Relaxed point defects in Ba3SiO5 (I4/mcm)

Each is one defect in a periodic cell, named by the atoms that it adds and removes. Nearby atoms may have rearranged, and its site needn't be the most stable one. Unless it was free, the lattice is the bulk crystal's, which may come from another functional.

O in place of one Ba atom (Ba23O41Si8, charge -4), loosely relaxed in r2SCAN:
72
Lattice="-7.2989 -7.2989 0 7.2989 -7.2989 0 0 0 11.2726" pbc="T T T"
O -0.022 -14.573 0.001
Ba 4.872 -8.537 0.001
Ba 2.446 -5.867 -0.001
Ba -5.035 -5.848 0
Ba -1.287 -4.846 0
O -3.581 -3.671 0.002
Ba 1.279 -2.239 0
O -2.742 -6.418 1.769
O 1.007 -4.385 1.822
O 0.812 -12.034 1.914
O -4.648 -8.211 1.902
O 2.845 -8.218 1.902
O 4.618 -6.277 1.886
O -0.929 -2.627 1.858
Ba 0.192 -8.011 2.152
O -1.275 -10.298 2.42
Ba 3.536 -10.878 2.717
Si -3.653 -7.275 2.818
Ba 7.284 -7.29 2.811
Si -0.001 -3.585 2.826
Si 3.716 -7.233 2.86
Ba 3.527 -3.633 2.881
Si -0.036 -11.165 2.994
O 1.002 -10.183 3.822
O 4.652 -8.153 3.843
O -4.527 -6.274 3.766
O 2.776 -6.324 3.839
O -0.957 -4.502 3.778
O -2.8 -8.208 3.853
O 0.911 -2.692 3.86
O -0.69 -12.194 4.067
Ba 1.451 -12.331 5.634
O 3.68 -10.887 5.63
Ba -1.321 -9.619 5.639
Ba -4.965 -8.613 5.635
Ba 2.302 -8.618 5.635
O 0.016 -7.389 5.639
Ba -2.231 -5.993 5.636
Ba 4.979 -6.03 5.637
Ba 1.249 -5.084 5.637
O 3.63 -3.671 5.639
Ba -1.311 -2.358 5.633
O 0.066 -0.123 5.633
O -0.684 -12.201 7.205
O 1.006 -10.187 7.449
O -2.8 -8.208 7.424
O 4.652 -8.156 7.428
O 2.775 -6.326 7.436
O 0.908 -2.689 7.414
O -4.527 -6.274 7.501
O -0.962 -4.498 7.494
Si -0.033 -11.169 8.277
Si 3.718 -7.236 8.413
Si -0.004 -3.583 8.448
Ba 3.528 -3.63 8.398
Si -3.655 -7.272 8.455
Ba 7.285 -7.29 8.466
Ba 3.537 -10.882 8.56
O -1.273 -10.302 8.846
Ba 0.192 -8.017 9.121
O 0.815 -12.034 9.36
O -4.652 -8.206 9.37
O 2.848 -8.222 9.371
O 4.62 -6.279 9.386
O 1.006 -4.385 9.447
O -0.93 -2.626 9.418
O -2.747 -6.411 9.504
Ba -1.163 -11.886 11.269
O -3.679 -10.833 11.271
O -0.206 -9.471 11.271
Ba -2.44 -8.577 11.269
O 0.148 -6.766 11.271

O in place of one Ba atom (Ba23O41Si8, charge -3, atomic moments summing to 0.9 μB), loosely relaxed in r2SCAN:
72
Lattice="-7.2989 -7.2989 0 7.2989 -7.2989 0 0 0 11.2726" pbc="T T T"
Ba 4.859 -8.6 0
O 7.249 -7.281 0.004
Ba -5.008 -5.909 -0.001
O -3.565 -3.715 0.002
O 3.624 -3.628 0.001
Ba 1.31 -2.282 -0.001
O -2.711 -6.452 1.768
O 0.964 -4.506 1.832
O -0.916 -2.666 1.846
O 0.81 -12.017 1.896
O -4.627 -8.238 1.873
O 2.821 -8.207 1.93
O 4.614 -6.291 1.864
O -1.234 -10.228 2.182
Ba 0.172 -7.753 2.442
Ba 3.472 -10.865 2.68
Si -3.644 -7.303 2.802
Ba 7.291 -7.299 2.816
Ba 3.563 -3.654 2.832
Si -0.009 -3.633 2.821
Si -0.058 -11.081 2.906
Si 3.724 -7.235 2.864
O 0.942 -10.102 3.783
O -2.773 -8.229 3.836
O 4.672 -8.142 3.846
O -4.533 -6.313 3.76
O 2.774 -6.325 3.84
O -0.96 -4.542 3.788
O 0.92 -2.732 3.836
O -0.789 -12.047 4.003
Ba 1.393 -12.319 5.633
O 3.64 -10.89 5.633
Ba -1.333 -9.622 5.637
Ba -4.965 -8.622 5.634
Ba 2.32 -8.617 5.635
O 0.024 -7.375 5.642
Ba -2.269 -5.977 5.637
Ba 4.989 -6.01 5.634
Ba 1.266 -5.051 5.637
O 3.626 -3.661 5.64
Ba -1.322 -2.363 5.634
O 0.061 -0.083 5.637
O -0.785 -12.051 7.268
O -2.776 -8.229 7.439
O 4.672 -8.143 7.424
O 2.774 -6.326 7.433
O 0.918 -2.73 7.436
O 0.946 -10.106 7.489
O -4.535 -6.312 7.508
O -0.964 -4.538 7.485
Si -0.055 -11.084 8.366
Si 3.725 -7.237 8.408
Ba 3.562 -3.653 8.448
Si -3.647 -7.3 8.47
Ba 7.292 -7.3 8.465
Si -0.01 -3.63 8.451
Ba 3.474 -10.866 8.598
Ba 0.173 -7.754 8.827
O -1.233 -10.23 9.086
O 2.824 -8.208 9.342
O 0.812 -12.018 9.378
O -4.63 -8.234 9.399
O 4.615 -6.292 9.408
O 0.963 -4.505 9.438
O -0.915 -2.664 9.429
O -2.715 -6.448 9.504
Ba -1.208 -12.079 11.271
O 0.269 -9.12 11.271
Ba -2.231 -8.684 11.271
O -0.04 -6.924 11.271
Ba 2.376 -5.985 11.27
Ba -1.322 -4.869 11.271

O in place of one Si atom (Ba24O41Si7, charge -2), loosely relaxed in r2SCAN:
72
Lattice="-7.2989 -7.2989 0 7.2989 -7.2989 0 0 0 11.2726" pbc="T T T"
Ba -1.281 -12.277 0.009
Ba 1.318 -9.689 0.004
Ba 4.985 -8.645 0.037
O -0.016 -7.338 0.035
Ba 2.312 -5.979 0.003
Ba 1.317 -2.338 0.004
Ba -1.319 -4.982 0.123
O 1.092 -11.952 1.475
O -0.989 -10.057 1.775
O -4.631 -8.219 1.808
O 2.731 -8.213 1.804
O -2.777 -6.379 1.801
O 4.567 -6.379 1.807
O 0.978 -4.535 1.827
O -0.857 -2.669 1.848
O -0.436 -11.261 2.398
Ba -0.037 -14.373 2.799
Si -3.696 -7.299 2.785
Si 3.65 -7.294 2.813
Si 0.044 -3.626 2.827
Ba 3.29 -10.853 2.856
Ba 0.152 -7.554 2.914
Ba 3.712 -3.722 2.857
O -2.757 -8.241 3.749
O 4.575 -8.213 3.795
O -4.615 -6.375 3.788
O 2.711 -6.364 3.782
O -0.887 -4.566 3.792
O 0.973 -2.73 3.842
O -1.265 -11.981 4.026
O 1.168 -9.759 4.075
Ba 1.234 -12.142 5.506
Ba -1.246 -9.674 5.476
Ba -2.327 -5.969 5.549
O 0 -14.587 5.629
Ba -4.969 -8.6 5.629
Ba 1.308 -4.958 5.646
Ba -1.322 -2.32 5.572
O -0.004 -7.237 5.702
Ba 4.911 -6.012 5.721
O -3.615 -3.665 5.685
O 3.593 -3.633 5.708
Ba 2.372 -8.577 5.778
O -2.677 -8.214 7.401
O -0.963 -11.859 7.468
O 0.896 -9.993 7.491
O -4.554 -6.357 7.472
O -0.95 -4.564 7.457
O 0.898 -2.703 7.499
O 4.641 -8.213 7.561
O 2.756 -6.327 7.567
Ba -3.63 -10.925 8.431
Si -0.024 -10.943 8.447
Ba -7.293 -7.296 8.432
Si -3.599 -7.309 8.404
Ba -0.039 -7.297 8.434
Ba -3.614 -3.678 8.443
Si 3.676 -7.294 8.522
Si -0.026 -3.656 8.465
O 0.913 -11.892 9.395
O -4.51 -8.27 9.378
O -2.655 -6.4 9.399
O 0.902 -4.603 9.43
O -0.947 -10.03 9.453
O 2.725 -8.238 9.46
O 4.594 -6.379 9.516
O -0.951 -2.752 9.467
Ba -4.926 -6.019 11.162
O -3.614 -3.654 11.203
O 0.013 -0.036 11.191
Ba -2.355 -8.614 11.269
O 3.645 -3.645 11.269

O in place of one Si atom (Ba24O41Si7, charge -4), loosely relaxed in r2SCAN:
72
Lattice="-7.2989 -7.2989 0 7.2989 -7.2989 0 0 0 11.2726" pbc="T T T"
O -3.624 -3.668 0.017
Ba 4.976 -8.694 0.119
Ba -2.327 -8.557 0.062
Ba -1.335 -4.963 0.051
Ba 1.358 -2.339 0.064
Ba 1.171 -9.748 0.284
O -1.307 -10.362 1.435
O 1.116 -12.11 1.53
O 4.537 -6.407 1.746
O -4.581 -8.156 1.779
O 0.966 -4.62 1.81
O 2.654 -8.176 1.888
O -2.698 -6.343 1.945
O -0.835 -2.747 1.866
O -0.772 -9.238 2.179
Ba 3.221 -11.059 2.849
Si -3.698 -7.285 2.839
Si 3.654 -7.274 2.823
Si 0.092 -3.673 2.836
Ba -0.024 -14.039 2.862
Ba -3.464 -11.104 2.854
Ba 0.157 -7.121 2.865
O 4.582 -8.207 3.781
O -4.624 -6.354 3.833
O 2.775 -6.301 3.808
O -0.801 -4.609 3.844
O 1.068 -2.816 3.822
O -2.897 -8.257 3.876
O -1.27 -12.128 4.029
O 1.274 -10.153 4.214
Ba -1.124 -9.753 5.161
Ba -1.311 -2.341 5.509
Ba -4.958 -8.631 5.627
O 0.056 -7.263 5.559
Ba -2.3 -6.015 5.613
Ba 1.294 -12.22 5.677
Ba 2.407 -8.61 5.652
Ba 1.354 -4.969 5.732
O -0.007 -0.036 5.702
Ba 4.923 -6.003 5.801
O -3.515 -3.727 5.799
O 3.589 -3.664 5.807
O -2.624 -8.219 7.406
O -0.919 -11.814 7.486
O 0.964 -9.952 7.518
O 4.567 -8.336 7.538
O -4.561 -6.431 7.484
O -0.854 -4.658 7.48
O 0.808 -2.646 7.484
O 2.613 -6.501 7.64
Ba -0.027 -7.41 8.423
Si -3.573 -7.344 8.412
Ba -0.014 -0.076 8.43
Ba -3.505 -10.854 8.473
Si 0.023 -10.897 8.458
Ba 3.657 -10.922 8.497
Si 3.648 -7.406 8.531
Si -0.025 -3.655 8.473
O 0.954 -11.868 9.391
O -4.461 -8.344 9.365
O -2.655 -6.387 9.377
O 4.623 -6.421 9.4
O 0.987 -4.49 9.443
O -0.907 -9.999 9.463
O -1.01 -2.807 9.47
O 2.817 -8.333 9.591
O 0.005 -7.218 11.126
Ba -4.934 -6.04 11.149
O -0.002 -0.101 11.09
Ba -1.239 -12.349 11.236
Ba 2.343 -5.998 11.183
O 3.607 -3.694 11.187

O in place of one Si atom (Ba24O41Si7, charge -6), loosely relaxed in r2SCAN:
72
Lattice="-7.2989 -7.2989 0 7.2989 -7.2989 0 0 0 11.2726" pbc="T T T"
Ba 1.388 -2.37 0.05
Ba 1.257 -9.717 0.169
Ba 2.353 -5.99 0.23
Ba -1.213 -12.249 0.407
O -0.986 -9.887 1.348
O 4.606 -6.7 1.586
O 1.225 -12.095 1.719
O 2.825 -8.348 1.668
O -2.77 -6.334 1.73
O -0.94 -2.738 1.713
O -4.628 -8.148 1.842
O 0.872 -4.561 1.842
Si 3.734 -7.484 2.743
Ba -3.6 -3.629 2.655
Ba -0.096 -0.154 2.672
Si -3.653 -7.223 2.781
Si -0.061 -3.626 2.784
Ba -2.901 -10.796 3.014
Ba 0.015 -8.13 3.045
O -1.34 -12.779 3.461
O 1.865 -9.71 3.745
O 4.686 -8.384 3.731
O 2.834 -6.525 3.716
O -2.736 -8.131 3.769
O -4.478 -6.292 3.834
O -1.018 -4.475 3.795
O 0.808 -2.662 3.777
O -0.862 -10.138 4.193
Ba 0.845 -11.894 4.403
Ba 1.403 -5.033 5.396
Ba -5.046 -8.55 5.515
Ba 5.021 -6.003 5.621
Ba -2.339 -5.899 5.568
O 0.052 -7.293 5.748
O 3.616 -3.635 5.701
Ba -1.27 -2.348 5.72
O -0.016 -0.078 5.749
Ba 2.428 -8.702 5.785
O -3.449 -3.633 5.949
Ba -1.449 -9.462 6.274
O -3.124 -7.869 7.208
O -0.703 -4.725 7.431
O 1.052 -2.808 7.422
O 2.731 -6.286 7.485
O -0.961 -11.924 7.565
O 0.978 -10.081 7.609
O 4.655 -8.113 7.559
O -4.907 -6.133 7.955
Ba -0.035 -14.39 8.433
Si 0.121 -3.714 8.412
Ba 3.412 -11.026 8.461
Si -0.074 -10.939 8.522
Si -3.804 -7.188 8.501
Ba 0.186 -7.194 8.501
Si 3.65 -7.211 8.482
Ba 3.6 -3.766 8.542
O -1.099 -9.856 9.206
O -0.86 -2.799 9.337
O -4.52 -8.332 9.427
O 2.692 -8.171 9.394
O -2.671 -6.385 9.374
O 4.516 -6.281 9.505
O 1.036 -4.577 9.477
O 0.7 -11.779 9.675
Ba 4.968 -8.659 11.069
O 0.052 -7.257 11.092
O -3.566 -3.682 11.14
Ba -2.356 -8.555 11.186
Ba -4.98 -6.005 11.245
O 3.642 -3.671 11.208
O 0.024 -0.116 11.159
Ba -1.281 -5.018 11.268

O in place of one Si atom (Ba24O41Si7, charge -1, atomic moments summing to 0.9 μB), loosely relaxed in r2SCAN:
72
Lattice="-7.2989 -7.2989 0 7.2989 -7.2989 0 0 0 11.2726" pbc="T T T"
Ba -1.282 -12.271 0.029
O -3.631 -10.942 0.03
Ba 1.324 -9.661 0.038
Ba 4.982 -8.631 0.029
O -0.016 -7.31 0.009
Ba -1.32 -4.974 0.026
Ba 1.323 -2.33 0.033
O 1.08 -12 1.542
O -0.975 -9.903 1.746
O -4.597 -8.208 1.803
O 2.719 -8.21 1.824
O -2.74 -6.362 1.809
O 4.569 -6.369 1.824
O 0.932 -4.591 1.825
O -0.911 -2.726 1.846
O -0.261 -10.83 2.488
Ba -0.028 -14.41 2.824
Ba 3.461 -10.941 2.813
Si -3.661 -7.298 2.788
Ba 0.065 -7.341 2.846
Si 3.645 -7.292 2.822
Si 0.011 -3.664 2.822
Ba 3.701 -3.731 2.859
O -2.725 -8.244 3.75
O 4.567 -8.218 3.804
O -4.581 -6.379 3.794
O 2.711 -6.357 3.795
O -0.907 -4.604 3.805
O 0.956 -2.762 3.813
O 1.068 -9.853 4.005
O -1.156 -12.039 4.052
Ba 1.249 -12.217 5.543
Ba -1.282 -9.683 5.505
Ba -4.977 -8.62 5.611
Ba -2.341 -5.981 5.607
Ba -1.326 -2.337 5.588
Ba 2.345 -8.591 5.7
O -0.006 -7.264 5.672
Ba 4.92 -6.014 5.737
Ba 1.305 -4.962 5.666
O -3.642 -3.657 5.653
O 3.6 -3.655 5.699
O -0.01 -0.021 5.653
O -2.706 -8.241 7.418
O -0.949 -11.866 7.487
O 0.907 -9.999 7.48
O 4.581 -8.26 7.525
O -4.582 -6.382 7.455
O 2.703 -6.393 7.534
O -0.945 -4.566 7.472
O 0.903 -2.703 7.471
Ba -3.633 -10.929 8.438
Si -3.634 -7.321 8.403
Ba -0.019 -7.327 8.446
Ba -3.646 -3.661 8.438
Ba 0.01 -0.015 8.443
Si -0.009 -10.942 8.457
Si 3.65 -7.324 8.502
Si -0.011 -3.643 8.456
O 0.936 -11.877 9.415
O -4.542 -8.27 9.395
O -2.692 -6.404 9.391
O 0.929 -4.575 9.426
O -0.931 -10.023 9.46
O 2.728 -8.251 9.485
O 4.586 -6.383 9.462
O -0.93 -2.729 9.458
Ba -2.358 -8.593 11.226
Ba -4.934 -6.021 11.17
O -3.622 -3.657 11.227
O 0.002 -0.021 11.224
Ba 2.327 -5.981 11.259

O in place of one Si atom (Ba24O41Si7, charge -3, atomic moments summing to 0.9 μB), loosely relaxed in r2SCAN:
72
Lattice="-7.2989 -7.2989 0 7.2989 -7.2989 0 0 0 11.2726" pbc="T T T"
Ba -2.35 -8.573 0.013
Ba 4.981 -8.674 0.098
Ba -1.321 -4.97 0.052
Ba 1.356 -2.343 0.069
Ba 1.223 -9.739 0.247
O 1.102 -12.094 1.533
O -1.239 -10.338 1.54
O -4.584 -8.157 1.765
O 2.698 -8.151 1.837
O 4.577 -6.371 1.794
O 0.957 -4.623 1.811
O -2.698 -6.359 1.897
O -0.849 -2.752 1.858
O -0.589 -9.467 2.408
Ba -0.018 -14.073 2.834
Ba 3.272 -11.053 2.791
Si -3.688 -7.288 2.815
Si 3.668 -7.274 2.823
Si 0.076 -3.677 2.834
Ba -3.464 -11.113 2.886
Ba 0.181 -7.128 2.9
O -2.85 -8.262 3.823
O 4.573 -8.211 3.798
O -4.603 -6.356 3.819
O 2.771 -6.317 3.813
O -0.823 -4.613 3.84
O 1.05 -2.821 3.825
O 1.209 -9.948 4.034
O -1.16 -12.09 4.107
Ba -1.2 -9.717 5.298
Ba -1.323 -2.342 5.513
Ba 1.223 -12.215 5.591
Ba -4.96 -8.626 5.609
O 0.036 -7.25 5.621
Ba -2.328 -5.991 5.61
Ba 2.385 -8.598 5.68
Ba 1.333 -4.954 5.735
O -3.615 -3.687 5.701
O 0.009 -0.049 5.707
Ba 4.94 -6.028 5.796
O 3.61 -3.672 5.783
O 0.892 -9.972 7.441
O -2.647 -8.222 7.385
O -0.931 -11.881 7.55
O 4.555 -8.347 7.541
O -4.568 -6.409 7.486
O -0.923 -4.597 7.473
O 0.848 -2.673 7.487
O 2.634 -6.492 7.6
Ba -0.02 -7.394 8.438
Si -3.581 -7.341 8.401
Ba -0.003 -0.077 8.42
Ba -3.546 -10.886 8.467
Si 0.016 -10.906 8.458
Ba 3.638 -10.944 8.473
Si 3.63 -7.411 8.525
Si -0.027 -3.653 8.468
O 0.998 -11.805 9.407
O -4.459 -8.34 9.368
O 4.587 -6.454 9.442
O -2.639 -6.417 9.379
O 0.944 -4.555 9.43
O -0.91 -9.986 9.455
O 2.751 -8.344 9.543
O -0.971 -2.778 9.479
Ba -4.933 -6.021 11.145
O 0.009 -0.077 11.101
Ba -1.237 -12.341 11.215
O -0.021 -7.287 11.238
Ba 2.345 -5.996 11.209
O 3.663 -3.672 11.222
O -3.604 -3.666 11.267

O in place of one Si atom (Ba24O41Si7, charge -5, atomic moments summing to 0.9 μB), relaxed in r2SCAN:
72
Lattice="-7.2989 -7.2989 0 7.2989 -7.2989 0 0 0 11.2726" pbc="T T T"
Ba 1.211 -9.69 0.038
Ba 2.329 -5.945 0.1
Ba -1.312 -4.962 0.16
Ba -1.197 -12.267 0.444
O -1.028 -9.81 1.468
O 4.408 -6.725 1.485
O 1.223 -12.242 1.713
O -0.765 -2.577 1.749
O 2.595 -8.388 1.806
O -4.506 -8.245 1.831
O 0.994 -4.467 1.832
O -2.728 -6.351 1.859
Si 3.61 -7.448 2.717
Ba 3.266 -10.951 2.766
Ba -7.114 -7.274 2.768
Si -3.603 -7.317 2.831
Si 0.062 -3.531 2.792
Ba -3.177 -10.774 2.896
Ba 0.073 -7.937 2.92
O -1.638 -12.831 3.071
O 4.528 -8.354 3.717
O 2.736 -6.451 3.678
O -0.931 -4.417 3.74
O -2.648 -8.229 3.815
O 0.951 -2.639 3.847
O -4.516 -6.459 3.889
O 1.335 -9.793 4.075
O -1.133 -11.336 4.504
Ba 1.197 -12.086 5.347
Ba 1.395 -4.971 5.422
Ba -2.265 -5.882 5.49
Ba 4.976 -5.935 5.508
O -0.016 -14.556 5.569
Ba -1.306 -2.275 5.578
Ba -4.986 -8.548 5.723
O 0.088 -7.226 5.678
Ba 2.465 -8.573 5.759
O -3.531 -3.651 5.812
Ba -1.259 -9.488 5.928
O 3.508 -3.542 5.873
O -2.738 -7.895 7.3
O -0.702 -4.638 7.329
O 1.044 -10.187 7.451
O 2.774 -6.297 7.501
O -0.941 -11.936 7.583
O 4.696 -8.146 7.585
O -4.742 -6.227 7.592
O 0.752 -2.476 7.555
Ba -0.047 -14.434 8.433
Si -3.663 -7.149 8.403
Ba 0.082 -7.132 8.443
Si 0.006 -3.641 8.417
Ba 3.595 -10.975 8.455
Si 0.011 -10.948 8.467
Si 3.677 -7.24 8.496
Ba 3.735 -3.779 8.517
O -0.917 -9.815 9.196
O -4.444 -8.25 9.327
O 2.693 -8.214 9.376
O -2.702 -6.219 9.358
O 1.05 -4.484 9.368
O -1.086 -2.996 9.441
O 4.532 -6.318 9.534
O 0.837 -11.794 9.586
O 0.021 -7.204 11.097
O 0.057 -0.103 11.066
O -3.614 -10.931 11.222
Ba 4.986 -8.682 11.176
Ba -2.323 -8.547 11.15
Ba -4.926 -6.013 11.196
Ba 1.406 -2.338 11.224
O -3.639 -3.655 11.254

Ba in place of one O atom (Ba25O39Si8, charge +2), loosely relaxed in r2SCAN:
72
Lattice="-7.2989 -7.2989 0 7.2989 -7.2989 0 0 0 11.2726" pbc="T T T"
Ba -1.253 -12.196 0.008
Ba 5.019 -8.62 0.002
O 2.822 -8.106 1.739
O 4.669 -6.223 1.678
O 0.883 -11.932 1.764
O -1.044 -10.083 1.757
O -2.762 -6.423 1.767
O 0.874 -4.638 1.817
O -0.98 -2.81 1.814
O -4.612 -8.285 1.887
Ba -0.303 -7.123 2.612
Ba -3.454 -3.967 2.611
Si 3.807 -7.127 2.674
Ba 0.014 -14.565 2.778
Ba -3.633 -10.946 2.766
Si -0.015 -10.931 2.766
Si -3.672 -7.333 2.811
Si -0.024 -3.692 2.806
O 4.723 -8.097 3.618
O 2.845 -6.253 3.667
O -0.929 -11.885 3.786
O -2.675 -8.172 3.801
O -4.531 -6.333 3.781
O -0.979 -4.652 3.761
O 0.87 -2.783 3.814
Ba 2.048 -8.919 4.026
O 3.425 -10.631 5.456
O 0.316 -7.528 5.485
Ba 1.25 -12.35 5.614
Ba -1.395 -9.7 5.623
Ba -5.018 -8.662 5.606
Ba -2.342 -5.985 5.595
Ba 4.949 -6.002 5.594
Ba 1.378 -5.025 5.592
O 3.615 -3.639 5.586
Ba -1.372 -2.269 5.579
O 0.012 -0.033 5.598
Ba 2.306 -8.621 6.895
O 0.712 -10.276 7.374
O -2.67 -8.161 7.42
O -4.515 -6.307 7.414
O -1.015 -4.639 7.416
O 0.866 -2.786 7.406
O -1.112 -12.054 7.603
O 4.807 -8.009 7.615
O 2.957 -6.141 7.65
Si -3.664 -7.301 8.399
Si -0.06 -3.7 8.388
Si -0.137 -11.094 8.487
Ba -3.677 -10.919 8.462
Ba 0.022 -0.031 8.464
Ba -0.268 -7.203 8.587
Si 3.87 -7.106 8.616
Ba -3.557 -3.894 8.589
O -4.614 -8.246 9.323
O 0.9 -11.926 9.443
O -0.958 -10.035 9.428
O 2.821 -8.157 9.393
O -2.75 -6.391 9.431
O 0.825 -4.664 9.373
O -1.003 -2.804 9.384
O 4.682 -6.326 9.733
Ba 1.328 -9.618 11.221
Ba -2.422 -8.696 11.242
O -0.064 -7.311 11.21
Ba 2.334 -5.933 11.236
Ba -1.283 -4.937 11.21
O -3.657 -3.711 11.217
O 3.568 -3.618 11.212
Ba 1.284 -2.368 11.244
Ba -5.042 -6.063 11.253
O 0.037 -0.077 11.266

Ba in place of one O atom (Ba25O39Si8, charge +4), loosely relaxed in r2SCAN:
72
Lattice="-7.2989 -7.2989 0 7.2989 -7.2989 0 0 0 11.2726" pbc="T T T"
Ba -1.546 -11.976 0.195
Ba 4.668 -8.853 0.177
Ba -4.687 -5.763 0.197
Ba 1.542 -2.618 0.182
O 0.806 -11.924 1.815
O -0.879 -9.9 1.794
O 2.605 -8.176 1.794
O -4.615 -8.127 1.815
O 4.651 -6.516 1.8
O -2.605 -6.426 1.794
O 0.867 -4.691 1.793
O -0.811 -2.661 1.802
Si -0.029 -10.889 2.805
Si -3.59 -7.28 2.804
Ba -0.004 -7.299 2.82
Si 3.602 -7.327 2.797
Si 0.016 -3.698 2.797
Ba 0.005 -0.008 2.944
Ba -3.65 -10.93 2.956
Ba -3.653 -3.657 2.951
O -1.038 -11.754 3.764
O 0.956 -10.029 3.795
O -2.726 -8.254 3.802
O 4.453 -8.334 3.772
O -4.467 -6.276 3.759
O 2.749 -6.322 3.773
O -0.975 -4.557 3.784
O 1.02 -2.834 3.764
O 7.293 -7.299 5.312
Ba 1.339 -12.17 5.528
Ba -4.874 -8.643 5.534
Ba 4.866 -5.95 5.528
Ba -1.35 -2.429 5.535
O -3.654 -3.654 5.601
O 3.645 -3.645 5.602
Ba -1.316 -9.633 5.714
Ba 2.338 -8.613 5.695
Ba -2.337 -5.99 5.713
Ba 1.314 -4.957 5.692
O 0.004 -7.294 5.794
O -0.973 -11.944 7.372
O 4.634 -8.266 7.37
O -4.653 -6.333 7.369
O 0.963 -2.66 7.368
O 1.043 -10.293 7.691
O -3.001 -8.347 7.694
Ba 7.29 -7.301 7.693
O 2.97 -6.258 7.683
O -1.048 -4.32 7.687
Ba -3.657 -3.657 8.364
Ba 3.645 -3.656 8.363
Si -0.076 -11.172 8.509
Si 3.856 -7.372 8.504
Ba 0.05 -7.288 8.46
Si -3.881 -7.226 8.509
Si 0.069 -3.436 8.504
O -0.978 -10.16 9.442
O 2.841 -8.272 9.436
O -2.876 -6.319 9.444
O 0.973 -4.445 9.44
O 0.572 -12.291 9.569
O -5 -7.878 9.567
O 4.97 -6.717 9.564
O -0.588 -2.32 9.562
Ba 7.278 -7.305 10.655
O -0.002 -7.297 11.139
O 3.634 -10.958 11.208
Ba 1.209 -9.632 11.184
Ba -2.329 -8.513 11.166
Ba 2.329 -6.082 11.195
Ba -1.223 -4.973 11.173
O 3.646 -3.655 11.209

Ba in place of one O atom (Ba25O39Si8, charge -2), loosely relaxed in r2SCAN:
72
Lattice="-7.2989 -7.2989 0 7.2989 -7.2989 0 0 0 11.2726" pbc="T T T"
Ba -1.296 -12.203 0.026
Ba 1.368 -9.62 0.009
O -0.019 -0.1 0.105
Ba 4.962 -8.655 0.183
O 2.762 -7.797 1.639
O 0.821 -12.024 1.678
O 4.326 -5.775 1.695
O -0.975 -10.081 1.77
O -4.538 -8.434 1.839
O -2.63 -6.679 1.791
O 0.988 -4.614 1.803
O -0.934 -2.87 1.803
Ba -3.614 -4.385 2.495
Ba -0.04 -7.331 2.725
Si 3.69 -6.888 2.661
Ba 0.119 -14.452 2.804
Si 0.155 -10.893 2.801
Si -3.611 -7.517 2.812
Si 0.023 -3.739 2.797
Ba -3.612 -10.869 2.871
O 4.914 -7.736 3.331
O -0.881 -11.843 3.792
Ba 2.654 -9.311 3.78
O -4.559 -6.571 3.758
O -0.872 -4.728 3.762
O 0.891 -2.787 3.811
O -2.683 -8.347 3.858
O 2.755 -6.283 3.867
Ba -1.507 -2.24 5.415
Ba 1.295 -12.247 5.609
O -3.676 -10.919 5.609
Ba -5.032 -8.634 5.647
Ba -2.374 -5.963 5.62
Ba 4.969 -5.973 5.562
O 0.005 -0.024 5.634
Ba -1.307 -9.668 5.667
Ba 1.29 -4.91 5.657
O 3.606 -10.94 5.759
O -0.089 -7.162 5.907
Ba 2.086 -8.377 6.535
O -4.568 -6.366 7.429
O 0.836 -2.718 7.442
O -1.102 -11.917 7.542
O 0.949 -10.314 7.51
O -2.748 -8.247 7.512
O 4.736 -8.054 7.461
O -1.11 -4.492 7.45
O 2.956 -6.116 7.714
Ba -3.632 -10.876 8.394
Si -3.715 -7.31 8.441
Ba 7.237 -7.341 8.417
Si -0.135 -3.601 8.416
Si -0.07 -11.087 8.5
Ba -3.652 -3.717 8.452
Ba -0.31 -7.19 8.589
Si 3.842 -7.228 8.552
O 2.799 -8.262 9.297
O -0.896 -10.03 9.435
O -4.692 -8.216 9.382
O -2.788 -6.397 9.447
O 0.741 -4.601 9.372
O -1.006 -2.669 9.442
O 0.796 -12.076 9.464
O 4.755 -6.523 9.675
O 3.577 -3.576 11.014
Ba 2.322 -5.897 11.088
Ba -2.343 -8.706 11.247
O -0.027 -7.295 11.235
Ba -5.073 -6.09 11.199
O -3.67 -3.759 11.175
Ba -1.321 -4.993 11.268
Ba 1.261 -2.389 11.253
